Relaxed structures: Fm-3m BaTe(100) on P41212 SiO2(001)

5 cells of BaTe(100) on 5 of SiO2(001), with [03-1] along [120]; the film is strained by −0.2% and −0.2% in the plane and +0.3% along its normal. The learned potential PET-MAD placed the film on the substrate, for up to three pairs of terminations. DFT then relaxed up to 6 Å on each side of the interface, with the rest of the substrate held and the rest of the film rigid, and the same atoms of each slab alone.

The interface (30 Ba, 110 O, 55 Si and 30 Te atoms), relaxed in r2SCAN+rVV10:
225
Lattice="4.9536 9.9073 0 -9.9073 4.9536 0 0 0 51.84" pbc="T T F"
O -0.788 1.311 6.819
O -5.742 6.264 6.819
O -0.788 6.264 6.819
O -5.742 11.218 6.819
O -0.788 11.218 6.819
Si -9.432 5.897 7.563
Si -4.478 5.897 7.563
Si 0.475 5.897 7.563
Si -4.478 10.851 7.563
Si 0.475 10.851 7.563
O -8.805 4.433 7.73
O -3.851 4.433 7.73
O 1.103 4.433 7.73
O -3.851 9.386 7.73
O 1.103 9.386 7.73
O -3.611 1.916 8.499
O -8.564 6.87 8.499
O -3.611 6.87 8.499
O 1.343 6.87 8.499
O -3.611 11.824 8.499
Si -3.424 3.457 8.949
Si 1.529 3.457 8.949
Si -3.424 8.41 8.949
Si 1.529 8.41 8.949
Si -3.424 13.364 8.949
O -6.844 3.668 9.386
O -1.89 3.668 9.386
O -6.844 8.622 9.386
O -1.89 8.622 9.386
O 3.064 8.622 9.386
O -4.367 3.775 10.228
O 0.586 3.775 10.228
O -4.367 8.728 10.228
O 0.586 8.728 10.228
O -4.367 13.682 10.228
Si -5.907 3.99 10.661
Si -0.954 3.99 10.661
Si -5.907 8.944 10.661
Si -0.954 8.944 10.661
Si 4 8.944 10.661
O -6.117 5.529 11.1
O -1.163 5.529 11.1
O -6.117 10.483 11.1
O -1.163 10.483 11.1
O 3.79 10.483 11.1
O -1.302 3.046 11.919
O -6.256 7.999 11.919
O -1.303 7.999 11.919
O 3.651 7.999 11.919
O -1.303 12.953 11.919
Si -1.513 1.512 12.369
Si -6.466 6.466 12.369
Si -1.513 6.466 12.369
Si -6.466 11.42 12.369
Si -1.513 11.42 12.369
O -7.999 6.256 12.819
O -3.046 6.256 12.819
O 1.908 6.256 12.819
O -3.046 11.21 12.819
O 1.908 11.21 12.819
O -0.569 1.174 13.633
O -5.523 6.128 13.633
O -0.569 6.128 13.633
O -5.523 11.082 13.633
O -0.569 11.082 13.633
Si -8.943 5.918 14.083
Si -3.989 5.918 14.083
Si 0.964 5.918 14.083
Si -3.989 10.872 14.083
Si 0.964 10.872 14.083
O -8.733 4.385 14.533
O -3.779 4.385 14.533
O 1.174 4.385 14.533
O -3.779 9.338 14.533
O 1.174 9.338 14.533
O -3.651 1.908 15.347
O -8.605 6.862 15.347
O -3.651 6.862 15.347
O 1.302 6.862 15.347
O -3.651 11.815 15.347
Si -3.441 3.441 15.797
Si 1.512 3.441 15.797
Si -3.441 8.395 15.797
Si 1.513 8.395 15.797
Si -3.441 13.348 15.797
O -6.862 3.651 16.247
O -1.908 3.651 16.247
O -6.862 8.605 16.247
O -1.908 8.605 16.247
O 3.046 8.605 16.247
O -4.385 3.779 17.061
O 0.569 3.779 17.061
O -4.385 8.733 17.061
O 0.569 8.733 17.061
O -4.385 13.687 17.061
Si -5.918 3.989 17.511
Si -0.964 3.989 17.511
Si -5.918 8.943 17.511
Si -0.964 8.943 17.511
Si 3.989 8.943 17.511
O -6.128 5.523 17.96
O -1.174 5.523 17.96
O -6.128 10.476 17.96
O -1.174 10.476 17.96
O 3.779 10.476 17.96
O -1.302 3.046 18.774
O -6.256 7.999 18.774
O -1.303 7.999 18.774
O 3.651 7.999 18.774
O -1.303 12.953 18.774
Si -1.513 1.512 19.224
Si -6.466 6.466 19.224
Si -1.513 6.466 19.224
Si -6.466 11.42 19.224
Si -1.513 11.42 19.224
O 1.873 11.221 19.527
O -8.026 6.282 19.586
O -3.051 11.101 19.592
O 1.939 6.188 19.76
O -3.025 6.309 19.803
O -0.574 1.218 20.512
O -5.516 6.132 20.509
O -0.57 6.119 20.469
O -5.499 11.066 20.469
O -0.59 11.107 20.502
Si 0.973 10.844 20.801
Si -8.922 5.931 20.873
Si -3.97 10.812 20.882
Si 0.924 5.89 20.988
Si -3.989 5.992 21.074
O 1.167 9.274 21.108
O -8.708 4.377 21.237
O 0.979 4.358 21.508
O -3.795 9.332 21.488
O -3.706 4.476 21.584
O -3.527 1.851 22.033
O -8.4 6.816 22.131
O -3.501 11.793 22.057
O 1.179 6.877 22.238
O -3.757 6.971 22.372
Si 1.491 8.448 22.458
Si -3.379 13.326 22.468
Si -3.366 3.325 22.673
Si 1.477 3.389 22.693
O 3.066 8.583 22.759
O -6.814 3.678 22.943
Si -3.564 8.509 22.865
O -6.956 8.848 23.124
O -1.866 3.408 23.228
O -2.082 8.779 23.488
O 0.543 9.061 23.624
O -5.829 11.271 23.661
O -4.396 13.569 23.715
O -4.396 3.393 23.914
O -1.064 11.194 23.935
Si -5.905 12.895 23.934
O 0.564 3.275 24.02
O -4.592 8.988 24.062
Si -0.983 12.831 24.106
Si -0.868 9.605 24.185
Si -6.067 9.746 24.156
Si -0.934 3.737 24.521
O -1.026 5.228 24.986
O 3.48 8.342 25.341
O -6.448 3.449 25.504
Ba -8 5.477 25.724
Te -7.223 9.709 26.385
Te -1.433 2.233 26.589
Te -0.667 9.22 26.69
Ba -1.23 5.722 27.28
Ba -4.047 9.499 27.435
Ba -5.085 2.818 27.472
Te -4.634 6.152 27.549
Ba 2.86 8.558 27.513
Te -3.727 12.839 27.867
Te -0.979 5.622 30.928
Ba -1.456 2.149 31.014
Te -4.934 2.57 31.016
Ba -4.567 6.09 30.951
Te -4.002 9.549 31.007
Ba 2.46 5.055 31.086
Te -7.995 6.642 31.109
Te 2.836 8.579 31.068
Ba -0.582 9.078 31.134
Ba -3.508 13.09 31.092
Te -1.531 2.132 34.543
Ba -4.998 2.627 34.543
Te 2.432 5.104 34.543
Ba -1.035 5.599 34.543
Te -4.503 6.094 34.543
Ba -7.97 6.59 34.543
Ba 2.928 8.571 34.543
Te -0.54 9.067 34.543
Ba -4.008 9.562 34.543
Te -3.512 13.03 34.543
Ba -1.531 2.132 38.064
Te -4.998 2.627 38.064
Ba 2.432 5.104 38.064
Te -1.035 5.599 38.064
Ba -4.503 6.094 38.064
Te -7.97 6.59 38.064
Te 2.928 8.571 38.064
Ba -0.54 9.067 38.064
Te -4.008 9.562 38.064
Ba -3.512 13.03 38.064
Te -1.526 2.134 41.566
Ba -4.994 2.629 41.588
Te 2.437 5.106 41.566
Ba -1.031 5.602 41.588
Te -4.498 6.097 41.566
Ba -7.966 6.592 41.588
Ba 2.932 8.574 41.588
Te -0.536 9.069 41.566
Ba -4.003 9.564 41.588
Te -3.508 13.032 41.566
Ba -1.526 2.133 44.988
Ba 2.437 5.105 44.988
Ba -4.498 6.095 44.988
Ba -0.535 9.068 44.988
Ba -3.507 13.031 44.988
Te -4.991 2.63 45.069
Te -1.028 5.602 45.069
Te -7.964 6.592 45.069
Te 2.934 8.574 45.069
Te -4.001 9.565 45.069

The strained slab of Fm-3m BaTe(100) alone (30 Ba and 30 Te atoms), relaxed in r2SCAN+rVV10:
60
Lattice="4.9536 9.9073 0 -9.9073 4.9536 0 0 0 30.72" pbc="T T F"
Te -1.525 2.111 6.591
Te 2.437 5.081 6.595
Te -4.499 6.072 6.593
Te -0.534 9.043 6.595
Te -3.506 13.006 6.593
Ba -4.996 2.602 6.675
Ba -1.033 5.575 6.674
Ba -7.969 6.566 6.675
Ba 2.931 8.547 6.677
Ba -4.005 9.536 6.676
Ba -1.532 2.104 10.078
Te -5 2.6 10.1
Ba 2.429 5.077 10.078
Te -1.036 5.575 10.099
Ba -4.504 6.067 10.077
Te -7.971 6.564 10.098
Te 2.926 8.546 10.1
Ba -0.542 9.038 10.078
Te -4.008 9.535 10.1
Ba -3.514 13.001 10.077
Te -1.533 2.105 13.603
Ba -5.001 2.6 13.603
Te 2.43 5.077 13.603
Ba -1.038 5.572 13.603
Te -4.506 6.068 13.603
Ba -7.973 6.563 13.603
Ba 2.925 8.545 13.603
Te -0.543 9.04 13.603
Ba -4.01 9.535 13.603
Te -3.515 13.003 13.603
Ba -1.533 2.105 17.124
Te -5.001 2.6 17.124
Ba 2.43 5.077 17.124
Te -1.038 5.572 17.124
Ba -4.506 6.068 17.124
Te -7.973 6.563 17.124
Te 2.925 8.545 17.124
Ba -0.543 9.04 17.124
Te -4.01 9.535 17.124
Ba -3.515 13.003 17.124
Te -1.529 2.107 20.625
Ba -4.997 2.603 20.647
Te 2.434 5.08 20.625
Ba -1.034 5.575 20.647
Te -4.501 6.07 20.625
Ba -7.969 6.566 20.647
Ba 2.929 8.547 20.647
Te -0.538 9.043 20.625
Ba -4.006 9.538 20.647
Te -3.51 13.006 20.625
Ba -1.529 2.106 24.047
Ba 2.434 5.078 24.047
Ba -4.501 6.069 24.047
Ba -0.538 9.041 24.047
Ba -3.51 13.004 24.047
Te -4.994 2.603 24.129
Te -1.031 5.575 24.129
Te -7.966 6.566 24.129
Te 2.932 8.547 24.129
Te -4.003 9.538 24.129

The interface (30 Ba, 110 O, 55 Si and 30 Te atoms), relaxed in r2SCAN+rVV10:
225
Lattice="4.9536 9.9073 0 -9.9073 4.9536 0 0 0 51.2" pbc="T T F"
O -1.911 1.301 6.62
O -6.865 6.255 6.62
O -1.911 6.255 6.62
O 3.043 6.255 6.62
O -1.911 11.208 6.62
Si -8.001 5.896 7.546
Si -3.047 5.896 7.546
Si 1.906 5.896 7.546
Si -3.047 10.85 7.546
Si 1.906 10.85 7.546
O -8.646 4.457 7.845
O -3.693 4.457 7.845
O 1.261 4.457 7.845
O -3.693 9.41 7.845
O 1.261 9.41 7.845
O -3.732 1.936 8.617
O -8.686 6.889 8.617
O -3.732 6.889 8.617
O 1.221 6.889 8.617
O -3.732 11.843 8.617
Si -3.45 3.454 9.092
Si 1.504 3.454 9.092
Si -3.45 8.407 9.092
Si 1.504 8.407 9.092
Si -3.45 13.361 9.092
O -6.868 3.633 9.565
O -1.915 3.633 9.565
O -6.868 8.587 9.565
O -1.915 8.587 9.565
O 3.039 8.587 9.565
O -4.394 3.786 10.353
O 0.56 3.786 10.353
O -4.394 8.74 10.353
O 0.56 8.74 10.353
O -4.394 13.693 10.353
Si -5.921 3.989 10.82
Si -0.968 3.989 10.82
Si -5.922 8.943 10.82
Si -0.968 8.943 10.82
Si 3.986 8.942 10.82
O -6.139 5.525 11.263
O -1.185 5.525 11.263
O -6.139 10.479 11.263
O -1.185 10.478 11.263
O 3.769 10.479 11.263
O -1.302 3.046 12.085
O -6.256 7.999 12.085
O -1.303 7.999 12.085
O 3.651 7.999 12.085
O -1.303 12.953 12.085
Si -1.513 1.512 12.535
Si -6.466 6.466 12.535
Si -1.513 6.466 12.535
Si -6.466 11.42 12.535
Si -1.513 11.42 12.535
O -7.999 6.256 12.984
O -3.046 6.256 12.984
O 1.908 6.256 12.984
O -3.046 11.21 12.984
O 1.908 11.21 12.984
O -0.569 1.174 13.798
O -5.523 6.128 13.798
O -0.569 6.128 13.798
O -5.523 11.082 13.798
O -0.569 11.082 13.798
Si -8.943 5.918 14.248
Si -3.989 5.918 14.248
Si 0.964 5.918 14.248
Si -3.989 10.872 14.248
Si 0.964 10.872 14.248
O -8.733 4.385 14.698
O -3.779 4.385 14.698
O 1.174 4.385 14.698
O -3.779 9.338 14.698
O 1.174 9.338 14.698
O -3.651 1.908 15.512
O -8.605 6.862 15.512
O -3.651 6.862 15.512
O 1.302 6.862 15.512
O -3.651 11.815 15.512
Si -3.441 3.441 15.962
Si 1.512 3.441 15.962
Si -3.441 8.395 15.962
Si 1.513 8.395 15.962
Si -3.441 13.348 15.962
O -6.862 3.651 16.412
O -1.908 3.651 16.412
O -6.862 8.605 16.412
O -1.908 8.605 16.412
O 3.046 8.605 16.412
O -4.385 3.779 17.226
O 0.569 3.779 17.226
O -4.385 8.733 17.226
O 0.569 8.733 17.226
O -4.385 13.687 17.226
Si -5.918 3.989 17.676
Si -0.964 3.989 17.676
Si -5.918 8.943 17.676
Si -0.964 8.943 17.676
Si 3.989 8.943 17.676
O -6.128 5.523 18.126
O -1.174 5.523 18.126
O -6.128 10.476 18.126
O -1.174 10.476 18.126
O 3.779 10.476 18.126
O -1.302 3.046 18.94
O -6.256 7.999 18.94
O -1.303 7.999 18.94
O 3.651 7.999 18.94
O -1.303 12.953 18.94
Si -1.513 1.512 19.39
Si -6.466 6.466 19.39
Si -1.513 6.466 19.39
Si -6.466 11.42 19.39
Si -1.513 11.42 19.39
O -3.068 6.227 19.716
O 1.903 11.15 19.783
O -3.069 11.302 19.772
O 1.91 6.271 19.894
O -7.943 6.095 19.995
O -0.545 1.115 20.65
O -0.576 5.996 20.626
O -5.508 6.254 20.66
O -5.554 11.203 20.687
O -0.554 11.161 20.658
Si -3.982 5.933 21.004
Si -4.018 10.875 20.993
O -3.928 9.267 21.097
Si 0.988 10.941 21.094
Si 0.957 5.923 21.157
Si -8.956 5.871 21.257
O -3.928 4.385 21.418
O 1.087 9.432 21.64
O 1.422 4.484 21.747
O -8.803 4.414 22.023
O -3.395 2.022 22.235
O -3.459 6.868 22.201
O -3.604 11.7 22.329
O 1.027 6.949 22.396
O -8.671 6.951 22.422
Si -3.461 8.457 22.411
Si -3.508 3.55 22.721
O -1.95 8.94 22.658
Si 1.218 8.455 22.906
Si 1.504 3.469 23.005
Si -3.686 13.122 23.106
O -2.137 4.206 23.272
O 2.694 8.6 23.534
O -0.798 11.181 23.46
O -4.484 8.872 23.576
O -4.657 3.631 23.884
O -7.061 8.433 23.918
Si -1.245 9.676 23.903
O 0.362 3.928 24.091
O 0.154 8.814 24.096
O -2.346 13.221 24.065
Si -0.885 12.532 24.326
O -4.853 13.013 24.26
Si -5.55 8.02 24.442
Si -1.204 3.597 24.458
O -5.356 6.476 24.516
Si 3.479 7.586 24.514
O -6.689 11.008 24.536
O -1.549 2.103 24.733
O -2.094 9.708 25.222
Ba 1.875 4.641 26.34
Te -1.587 4.957 26.623
Ba -5.115 5.489 26.699
Ba -3.819 12.257 26.71
Te -0.393 12.008 26.773
Te 2.626 8.025 26.946
Ba -0.983 8.376 26.875
Te -4.842 8.854 26.871
Ba -1.846 1.417 26.997
Te -8.452 5.867 27
Te 1.778 4.475 30.316
Ba -8.544 5.923 30.34
Te -1.159 8.404 30.337
Ba -4.704 8.856 30.346
Te -4.092 12.298 30.322
Ba -1.631 4.901 30.376
Te -5.061 5.4 30.381
Ba 2.365 7.872 30.42
Ba -0.664 11.889 30.431
Te -2.183 1.46 30.462
Ba -2.147 1.452 33.876
Ba 1.816 4.424 33.876
Te -1.652 4.92 33.876
Ba -5.119 5.415 33.876
Te -8.587 5.911 33.876
Te 2.311 7.892 33.876
Ba -1.156 8.387 33.876
Te -4.624 8.883 33.876
Te -0.661 11.855 33.876
Ba -4.128 12.35 33.876
Te -2.147 1.452 37.398
Te 1.816 4.424 37.398
Ba -1.652 4.92 37.398
Te -5.119 5.415 37.398
Ba -8.587 5.911 37.398
Ba 2.311 7.892 37.398
Te -1.156 8.387 37.398
Ba -4.624 8.883 37.398
Ba -0.661 11.855 37.398
Te -4.128 12.35 37.398
Ba -2.143 1.455 40.921
Ba 1.82 4.427 40.921
Te -1.647 4.923 40.899
Ba -5.115 5.418 40.921
Te -8.582 5.913 40.899
Te 2.316 7.895 40.899
Ba -1.152 8.39 40.921
Te -4.619 8.885 40.899
Te -0.657 11.858 40.899
Ba -4.124 12.353 40.921
Ba -1.647 4.921 44.321
Ba -8.582 5.912 44.321
Ba 2.316 7.893 44.321
Ba -4.619 8.884 44.321
Ba -0.656 11.856 44.321
Te -2.14 1.455 44.403
Te 1.823 4.427 44.403
Te -5.112 5.418 44.403
Te -1.149 8.39 44.403
Te -4.122 12.353 44.403
